Relaxed structures: Pm-3m RuAl(110) on Cmcm LaRh(010)

4 cells of RuAl(110) on 3 of LaRh(010), with [1-10] along [001]; the film is strained by −0.1% and −2.7% in the plane and +1.1% along its normal. The learned potential PET-MAD placed the film on the substrate, for up to three pairs of terminations. DFT then relaxed up to 6 Å on each side of the interface, with the rest of the substrate held and the rest of the film rigid, and the same atoms of each slab alone.

The interface (24 Al, 12 La, 12 Rh and 24 Ru atoms), relaxed in r2SCAN+rVV10:
72
Lattice="0 4.0978 0 -11.8979 0 0 0 0 34.56" pbc="T T F"
La -9.92 1.028 6.533
La -5.954 1.028 6.533
La -1.988 1.028 6.533
Rh -7.944 3.072 7.106
Rh -3.978 3.072 7.106
Rh -0.012 3.072 7.106
Rh -7.932 1.025 9.112
Rh -3.966 1.025 9.112
Rh -0.001 1.025 9.112
La -9.92 3.076 9.635
La -5.954 3.076 9.635
La -1.988 3.076 9.635
La -7.961 1.029 12.121
La -3.942 1.029 12.121
La -0.003 1.029 12.216
Rh -5.951 3.077 12.705
Rh -9.962 3.078 12.793
Rh -1.939 3.075 12.792
La -7.845 3.082 15.023
La -4.053 3.082 15.023
Rh -9.661 1.033 15.113
Rh -2.236 1.033 15.11
Rh -5.949 1.034 15.243
La 0.001 3.081 15.287
Ru -5.95 3.083 17.433
Ru -9.011 3.083 17.477
Ru -2.888 3.083 17.478
Al -10.417 1.034 17.579
Al -7.439 1.034 17.552
Al -4.461 1.034 17.552
Al -1.483 1.034 17.578
Ru -0.001 3.083 17.732
Ru -8.911 1.034 19.637
Ru -5.95 1.034 19.626
Ru -2.989 1.034 19.637
Al -7.425 3.083 19.594
Al -4.474 3.083 19.594
Ru -0.001 1.034 19.682
Al -10.358 3.083 19.734
Al -1.542 3.083 19.735
Al -10.393 1.034 21.777
Al -7.426 1.034 21.755
Al -4.473 1.034 21.755
Al -1.507 1.034 21.777
Ru -8.897 3.083 21.784
Ru -5.95 3.083 21.76
Ru -3.002 3.083 21.784
Ru -0.001 3.083 21.793
Ru -8.924 1.035 23.901
Ru -5.95 1.035 23.901
Ru -2.975 1.035 23.901
Ru -0.001 1.035 23.901
Al -10.412 3.084 23.887
Al -7.437 3.084 23.887
Al -4.463 3.084 23.887
Al -1.488 3.084 23.887
Al -10.411 1.033 26.026
Al -7.436 1.033 26.026
Al -4.462 1.033 26.026
Al -1.488 1.033 26.026
Ru -8.924 3.081 25.992
Ru -5.95 3.081 25.992
Ru -2.975 3.081 25.992
Ru -0.001 3.081 25.992
Ru -8.922 1.034 28.126
Ru -5.948 1.034 28.126
Ru -2.974 1.034 28.126
Ru 0.001 1.034 28.126
Al -10.41 3.083 28.079
Al -7.435 3.083 28.079
Al -4.461 3.083 28.079
Al -1.486 3.083 28.079

The strained slab of Pm-3m RuAl(110) alone (24 Al and 24 Ru atoms), relaxed in r2SCAN+rVV10:
48
Lattice="0 4.0978 0 -11.8979 0 0 0 0 24" pbc="T T F"
Al -10.412 1.038 6.731
Al -7.438 1.038 6.731
Al -4.464 1.038 6.731
Al -1.489 1.038 6.731
Ru -8.925 3.086 6.71
Ru -5.951 3.087 6.71
Ru -2.976 3.086 6.71
Ru -0.002 3.086 6.71
Ru -8.926 1.037 8.835
Ru -5.951 1.037 8.835
Ru -2.977 1.037 8.835
Ru -0.002 1.037 8.835
Al -10.413 3.086 8.819
Al -7.438 3.086 8.819
Al -4.464 3.086 8.819
Al -1.489 3.086 8.819
Al -10.413 1.038 10.943
Al -7.438 1.038 10.943
Al -4.464 1.038 10.943
Al -1.49 1.038 10.943
Ru -8.926 3.086 10.934
Ru -5.951 3.087 10.934
Ru -2.977 3.087 10.934
Ru -0.002 3.087 10.934
Ru -8.926 1.038 13.066
Ru -5.951 1.038 13.066
Ru -2.977 1.038 13.066
Ru -0.003 1.038 13.066
Al -10.413 3.087 13.052
Al -7.439 3.087 13.052
Al -4.465 3.087 13.052
Al -1.49 3.087 13.052
Al -10.413 1.036 15.19
Al -7.438 1.036 15.19
Al -4.464 1.036 15.19
Al -1.489 1.036 15.19
Ru -8.926 3.085 15.156
Ru -5.951 3.085 15.156
Ru -2.977 3.085 15.156
Ru -0.003 3.085 15.156
Al -10.412 3.086 17.243
Al -7.437 3.086 17.243
Al -4.463 3.086 17.243
Al -1.488 3.086 17.243
Ru -8.924 1.037 17.291
Ru -5.95 1.037 17.291
Ru -2.975 1.037 17.291
Ru -0.001 1.037 17.291
